Relaxed structures: amorphous Ge40Te49.8Se10.2

A learned potential made each cell by melting and quenching, and set its density. DFT then relaxed only the atoms.

A cell of the glass (Ge32Se8Te40), relaxed in r2SCAN-D3:
80
Lattice="13.7045 0 0 0 13.7045 0 0 0 13.7045" pbc="T T T"
Te 6.487 12.899 0.16
Ge 4.026 10.087 0.486
Te 6.01 8.435 0.605
Ge 3.43 2.182 0.862
Ge 12.081 11.317 0.973
Ge 10.234 5.233 1.099
Ge 1.666 9.554 1.223
Te 10.467 13.541 1.193
Te 12.066 3.476 1.317
Te 3.179 4.846 1.296
Ge 8.542 11.723 1.279
Te 0.956 12.073 1.849
Te 4.414 12.305 1.84
Te 7.913 4.374 1.922
Te 10.611 7.685 1.888
Ge 8.236 1.562 2.612
Te 1.507 1.572 3.07
Ge 6.912 8.428 3.149
Te 1.375 7.878 3.183
Te 5.446 2.145 3.599
Ge 0.755 4.167 3.571
Ge 12.511 8.021 3.644
Ge 4.959 4.913 3.722
Te 7.929 10.878 3.662
Ge 12.172 1.119 4.008
Te 11.789 10.516 4.026
Ge 8.631 6.402 4.109
Se 4.713 8.298 4.247
Ge 0.702 11.165 4.542
Ge 3.392 1.186 4.919
Te 9.539 1.583 4.881
Ge 10.812 4.479 5.044
Se 12.926 3.153 5.327
Te 2.749 4.882 5.406
Te 3.86 12.386 5.529
Te 12.501 6.66 5.779
Te 6.866 5.306 5.972
Te 13.36 13.283 5.983
Ge 5.671 7.592 6.318
Te 9.773 8.048 6.383
Ge 11.442 11.4 6.73
Ge 2.898 2.736 6.903
Te 7.352 9.397 7.034
Te 6.97 13.409 7.232
Se 10.295 4.091 7.379
Te 13.596 10.284 7.827
Te 3.636 7.478 7.979
Te 5.187 3.07 8.234
Te 2.912 12.773 8.159
Te 0.776 2.847 8.509
Ge 9.847 6.138 8.568
Te 9.052 0.842 8.744
Ge 5.294 13.045 9.224
Ge 4.592 5.485 9.292
Te 12.637 6.375 9.397
Ge 12.404 8.958 9.714
Te 9.928 9.754 9.727
Te 7.981 3.936 9.858
Te 5.9 10.691 10.245
Te 6.748 6.401 10.338
Ge 4.432 1.348 10.639
Ge 2.339 2.819 10.634
Se 2.273 9.405 10.611
Te 11.602 2.6 10.772
Se 3 5.175 11.116
Te 8.862 13.665 11.365
Ge 0.121 9.775 11.547
Ge 10.313 11.462 11.624
Ge 12.216 4.974 11.695
Ge 3.818 10.817 11.803
Te 2.706 13.146 11.768
Te 12.884 12.21 11.965
Ge 9.325 3.083 12.125
Se 9.931 5.676 12.424
Te 5.709 2.545 12.593
Te 1.011 2.35 12.872
Ge 4.953 5.174 12.918
Se 9.381 10.107 13.354
Se 13.685 8.536 13.555
Ge 0.3 4.901 13.664

A cell of the glass (Ge32Se8Te40), relaxed in r2SCAN-D3:
80
Lattice="13.7045 0 0 0 13.7045 0 0 0 13.7045" pbc="T T T"
Te 11.978 6.476 0.26
Te 6.207 9.144 0.297
Ge 5.729 6.385 0.649
Te 7.118 0.455 0.793
Te 3.323 12.221 0.778
Ge 0.796 11.078 1.045
Ge 8.608 8.601 1.302
Se 1.143 1.86 1.44
Te 5.03 2.715 1.739
Te 8.176 6.047 2.017
Te 11.527 1.012 2.167
Ge 2.608 4.396 2.157
Ge 3.019 0.561 2.478
Ge 11.362 5.868 2.869
Te 3.589 6.789 3.171
Se 8.688 10.091 3.185
Te 9.128 0.335 3.347
Te 0.054 4.675 3.491
Te 0.128 10.908 3.549
Se 11.631 8.057 3.863
Te 5.25 13.341 3.986
Ge 12.53 2.391 4.105
Ge 8.249 2.82 4.126
Ge 5.996 10.575 4.071
Ge 1.415 13.122 4.094
Ge 9.301 8.111 4.64
Te 2.978 3.074 5.066
Ge 4.144 5.451 5.302
Se 0.249 0.983 5.498
Te 10.548 3.513 5.475
Te 6.723 5.765 5.578
Ge 3.308 12.47 5.604
Te 0.884 7.615 5.75
Se 3.806 10.162 5.889
Te 7.335 11.852 6.075
Te 7.219 1.76 6.526
Te 10.44 0.04 6.73
Ge 4.537 2.132 6.918
Ge 9.519 9.259 6.872
Te 2.704 6.237 7.42
Ge 7.059 4.151 7.645
Te 13.162 10.957 7.564
Ge 13.102 8.379 7.727
Ge 5.568 10.695 7.737
Se 10.907 7.552 7.942
Ge 10.569 11.345 7.857
Te 3.527 13.679 7.916
Te 12.873 3.714 7.977
Te 7.262 8.511 8.079
Ge 11.666 1.439 8.521
Te 4.733 3.903 8.862
Ge 2.835 8.889 8.909
Te 9.168 4.666 9.064
Te 0.583 7.632 9.944
Te 13.15 13.628 9.898
Ge 9.914 2.312 10.015
Te 1.101 3.632 9.979
Se 7.896 1.072 10.261
Se 10.057 11.138 10.257
Te 2.29 11.334 10.625
Te 4.465 7.728 10.822
Te 5.795 11.88 10.8
Ge 6.928 9.116 11.12
Ge 8.377 12.589 11.067
Ge 13.585 10.188 11.278
Te 3.73 1.545 11.54
Ge 13.571 1.917 11.538
Te 9.272 7.367 11.502
Te 6.585 4.86 12.123
Te 11.112 2.715 12.283
Ge 3.482 9.677 12.438
Ge 5.162 13.491 12.827
Ge 4.51 3.562 13.04
Ge 1.279 0.491 13.125
Te 2.511 5.231 13.288
Ge 9.522 5.355 13.288
Te 12.85 12.392 13.308
Ge 10.571 8.754 13.388
Te 1.035 8.771 13.465
Te 9.029 12.254 13.539

A cell of the glass (Ge32Se8Te40), relaxed in r2SCAN-D3:
80
Lattice="13.7045 0 0 0 13.7045 0 0 0 13.7045" pbc="T T T"
Se 4.88 11.023 0.239
Ge 10.642 9.04 0.269
Ge 2.153 4.878 0.425
Te 13.547 12.946 0.407
Te 1.55 7.407 0.553
Ge 4.519 4.781 1.057
Ge 10.71 6.737 1.13
Se 8.307 6.416 1.349
Te 2.94 1.081 1.494
Ge 6.811 1.144 1.594
Ge 12.242 3.362 1.647
Te 9.292 1.984 1.892
Te 10.791 10.749 2.199
Ge 4.994 2.676 2.342
Te 1.062 3.744 2.518
Te 4.656 6.987 2.536
Te 6.824 12.492 2.728
Te 8.09 4.703 3.211
Ge 1.861 6.947 3.19
Ge 3.629 12.203 3.239
Te 12.039 6.694 3.336
Se 1.166 11.35 3.564
Ge 10.613 8.827 3.925
Ge 12.654 0.229 4.219
Ge 2.16 9.312 4.187
Te 8.122 8.5 4.35
Ge 5.965 5.718 4.478
Te 4.703 9.897 4.539
Te 4.848 3.322 4.879
Ge 8.644 1.573 5.041
Te 12.167 2.83 5.021
Ge 6.698 13.576 5.148
Te 10.164 13.071 5.241
Te 4.043 13.664 5.666
Se 11.289 9.488 6.117
Te 1.392 4.965 6.185
Se 0.162 13.273 6.257
Te 10.128 5.676 6.442
Ge 12.844 7.282 6.549
Te 7.22 11.451 6.695
Te 5.468 7.106 6.806
Te 1.491 9.031 6.827
Ge 9.145 8.244 6.865
Ge 4.487 11.325 7.136
Ge 12.983 1.608 7.162
Ge 2.819 6.805 7.426
Se 8.691 2.182 7.472
Ge 10.34 0.387 7.805
Te 1.515 2.878 8.03
Ge 7.081 5.103 7.954
Ge 10.734 5.701 8.944
Ge 8.574 12.421 8.87
Te 5.221 3.471 9.003
Te 12.743 7.253 9.236
Te 10.157 10.321 9.374
Te 4.945 13.379 9.381
Te 12.854 12.27 9.745
Te 11.64 3.372 9.757
Te 3.114 7.097 10.001
Te 6.085 9.594 10.002
Te 8.448 6.147 10.329
Te 1.019 0.502 10.355
Te 9.218 2.319 10.573
Ge 8.465 8.824 10.701
Ge 4.03 4.806 10.863
Ge 6.883 12.145 10.851
Te 2.278 10.367 11.013
Ge 3.082 12.778 11.106
Te 1.894 3.672 11.85
Ge 12.094 11.834 12.231
Ge 4.322 9.239 12.323
Se 12.384 9.47 12.435
Te 5.906 5.249 12.637
Te 6.244 1.063 12.762
Te 9.641 12.553 12.782
Ge 10.023 1.407 13.031
Se 8.403 9.158 13.066
Te 12.702 1.707 13.16
Te 11.796 5.073 13.241
Ge 4.145 13.217 13.343

A cell of the glass (Ge32Se8Te39), relaxed in r2SCAN-D3:
79
Lattice="13.6384 0 0 0 13.6384 0 0 0 13.6384" pbc="T T T"
Te 6.706 9.615 0.015
Se 8.112 2.183 0.674
Te 10.969 0.164 1.179
Ge 9.188 11.809 1.243
Ge 4.963 12.637 1.608
Se 4.255 1.22 1.762
Ge 1.479 7.768 1.795
Te 2.591 5.295 1.981
Te 0.56 1.848 2.174
Ge 9.029 4.239 2.19
Ge 8.845 8.348 2.435
Te 12.283 3.792 2.557
Te 3.844 8.668 2.692
Ge 6.486 1.855 2.768
Se 10.451 10.371 2.842
Te 0.714 11.175 2.912
Ge 3.444 11.22 3.021
Te 7.205 12.408 3.015
Ge 12.762 13.393 2.96
Te 6.419 4.859 3.137
Te 10.62 6.568 3.595
Se 9.314 2.659 4.327
Se 7.489 8.618 4.52
Te 1.546 5.359 4.554
Te 1.973 2.655 5.109
Ge 11.801 2.812 5.062
Ge 9.615 11.069 5.138
Ge 7.533 3.962 5.33
Ge 3.792 11.43 5.484
Te 11.708 12.988 5.461
Ge 9.114 7.296 5.574
Ge 0.255 11.234 5.758
Te 2.778 9.059 6.135
Te 6.153 1.948 6.231
Te 2.062 13.18 6.3
Te 11.089 8.983 6.406
Te 12.121 5.012 6.595
Te 6.04 11.816 6.651
Ge 3.903 3.1 6.885
Te 4.142 5.717 7.01
Te 8.214 5.568 7.288
Te 9.533 1.723 7.828
Ge 11.552 3.226 8.427
Te 13.464 1.446 8.511
Te 6.093 9.564 8.521
Ge 11.133 13.336 8.53
Ge 3.491 9.432 8.655
Ge 10.831 9.885 8.895
Se 9.059 11.549 8.873
Te 3.622 1.779 9.244
Ge 1.466 3.49 9.199
Te 0.235 6.749 9.346
Te 13.271 10.894 9.251
Ge 4.377 5.9 9.568
Se 2.915 11.583 9.586
Ge 2.615 7.571 10.102
Te 7.395 3.247 10.265
Te 6.473 7.182 10.419
Ge 4.856 3.704 10.537
Te 10.22 8.018 10.543
Te 10.879 4.172 10.781
Te 10.975 0.148 11.314
Ge 8.995 11.889 11.331
Ge 13.155 5.244 11.465
Te 6.777 13.293 11.479
Ge 12.795 8.573 11.631
Ge 12.966 12.057 11.654
Te 1.307 3.481 11.883
Ge 3.093 11.178 11.928
Te 2.76 8.562 12.557
Ge 7.23 3.842 12.848
Te 1.471 13.103 12.753
Ge 9.475 9.87 12.887
Ge 5.712 7.095 13.026
Ge 5.352 11.694 12.957
Te 4.62 3.971 13.101
Se 12.237 10.46 13.242
Te 8.357 6.102 13.451
Te 12.63 6.665 13.542

A cell of the glass (Ge32Se8Te40), relaxed in r2SCAN-D3:
80
Lattice="13.7045 0 0 0 13.7045 0 0 0 13.7045" pbc="T T T"
Te 10.087 7.998 0.432
Ge 10.583 10.507 0.657
Te 2.002 0.087 1.118
Te 10.931 4.498 1.073
Ge 4.345 12.509 1.082
Ge 9.724 0.601 1.348
Ge 8.289 3.953 1.477
Te 12.322 0.666 1.802
Ge 1.317 6.818 1.905
Te 8.777 11.949 1.947
Ge 0.979 4.257 2.013
Ge 4.665 5.282 2.102
Te 12.74 10.661 2.153
Ge 12.481 3.132 2.796
Te 3.234 3.218 2.988
Te 3.591 7.45 3.03
Te 8.418 1.966 3.113
Te 7.071 5.653 3.066
Ge 13.379 8.308 3.125
Te 5.44 12.623 3.529
Te 11.297 6.83 4.057
Te 8.395 9.102 4.264
Te 1.227 13.09 4.611
Te 0.848 9.412 5.18
Te 11.506 12.684 5.319
Ge 3.697 12.801 5.441
Te 5.924 2.631 5.489
Te 12.118 2.944 5.679
Te 1.423 5.87 5.732
Te 4.887 9.168 5.908
Ge 0.918 1.704 5.96
Ge 10.258 8.42 6.011
Ge 12.117 10.217 6.036
Ge 12.611 5.578 6.06
Ge 5.857 5.362 6.255
Te 7.635 12.696 6.313
Ge 7.26 10.097 6.374
Ge 8.437 2.219 7.023
Te 2.56 3.574 6.95
Te 8.563 5.151 7.005
Te 4.432 1.039 7.162
Te 3.543 10.989 7.4
Ge 12.101 13.114 7.817
Se 0.763 0.285 8.002
Se 11.751 6.469 8.077
Te 8.33 8.96 8.62
Te 12.401 10.685 8.623
Ge 8.851 12.178 8.696
Te 4.978 5.314 8.841
Ge 0.134 7.647 8.867
Te 10.33 0.872 9.028
Ge 13.089 3.799 9.152
Se 7.455 2.291 9.364
Ge 7.421 4.677 9.357
Ge 0.683 1.806 10.008
Te 4.14 8.65 9.951
Te 1.278 5.462 10.139
Te 6.484 12.568 10.053
Ge 6.354 9.917 10.265
Se 11.385 4.067 10.826
Te 3.187 1.744 10.917
Se 12.674 8.255 11.068
Te 2.948 11.034 11.248
Ge 10.195 8.612 11.423
Se 13.38 0.214 11.507
Te 8.228 5.781 11.592
Te 10.61 11.302 11.899
Ge 1.96 13.367 12.206
Ge 13.385 6.109 12.261
Te 9.256 1.501 12.604
Ge 11.862 2.535 12.723
Ge 7.557 12.463 12.694
Ge 7.166 3.637 12.875
Te 6.641 9.773 12.92
Te 4.71 5.053 13.215
Te 1.739 7.644 13.244
Se 1.014 3.523 13.437
Se 5.679 0.397 13.624
Ge 3.991 10.167 13.616
Ge 3.324 2.49 13.689

A cell of the glass (Ge32Se9Te40), relaxed in r2SCAN-D3:
81
Lattice="13.7612 0 0 0 13.7612 0 0 0 13.7612" pbc="T T T"
Ge 4.963 1.401 0.022
Te 13.269 6.12 0.095
Te 1.443 9.97 0.391
Ge 12.325 2.24 0.555
Se 4.92 7.699 0.652
Te 2.414 3.508 0.777
Te 3.409 13.056 0.775
Te 9.431 7.273 1.04
Se 13.513 0.383 1.499
Ge 0.733 7.784 1.679
Ge 1.98 1.131 1.793
Ge 7.943 5.315 1.835
Ge 12.079 4.713 2.093
Ge 7.702 10.629 2.112
Ge 12.057 11.077 2.207
Te 9.588 3.413 2.708
Te 6.701 12.908 2.768
Ge 11.171 6.872 2.956
Te 2.606 6.851 3.166
Se 12.798 8.758 3.195
Se 9.858 10.504 3.219
Te 6.514 2.601 3.482
Te 6.236 5.393 3.841
Te 13.542 3.691 4.011
Te 6.743 8.91 3.966
Te 2.851 10.93 4.013
Te 2.745 1.695 4.244
Se 9.747 6.75 4.863
Ge 0.947 5.841 5.043
Ge 8.049 12.128 4.971
Te 9.559 0.549 5.146
Te 13.09 13.143 5.28
Ge 10.337 4.353 5.434
Ge 4.99 10.296 5.369
Ge 3.188 13.164 5.361
Ge 7.113 1.89 6.1
Te 5.593 12.682 6.511
Ge 12.662 7.369 6.645
Ge 1.788 9.097 6.611
Se 8.145 4.152 6.798
Te 2.924 4.954 6.761
Te 4.431 8.251 7.023
Ge 1.29 13.042 6.965
Ge 11.07 13.133 7.1
Te 11.094 9.697 7.188
Te 4.622 2.739 7.476
Ge 9.32 7.548 7.688
Te 11.455 2.034 7.883
Se 11.19 5.799 7.94
Te 1.386 1.53 8.408
Te 1.543 10.991 8.503
Ge 0.908 4.715 8.555
Te 0.672 7.547 8.681
Ge 9.062 2.921 8.76
Te 7.287 1.21 9.554
Ge 4.945 8.608 9.694
Ge 11.005 9.844 9.824
Ge 13.008 1.324 9.897
Te 5.798 11.025 9.953
Ge 5.263 3.253 10.08
Te 6.384 6.59 10.311
Se 9.496 8.038 10.323
Te 9.529 11.984 10.306
Ge 11.317 6.255 10.468
Te 2.617 5.022 10.649
Te 9.565 4.212 10.929
Te 13.413 12.792 10.994
Se 2.973 8.514 11.078
Te 3.809 1.128 11.298
Te 13.173 9.44 11.383
Te 13.061 3.203 11.735
Ge 1.964 2.928 12.018
Ge 11.119 12.64 12.233
Ge 5.633 11.081 12.535
Ge 4.895 5.948 12.61
Te 6.695 13.451 12.559
Ge 3.818 9.351 13.154
Te 7.801 9.898 13.396
Te 11.283 10.196 13.395
Te 6.783 4.246 13.565
Te 10.185 0.744 13.754
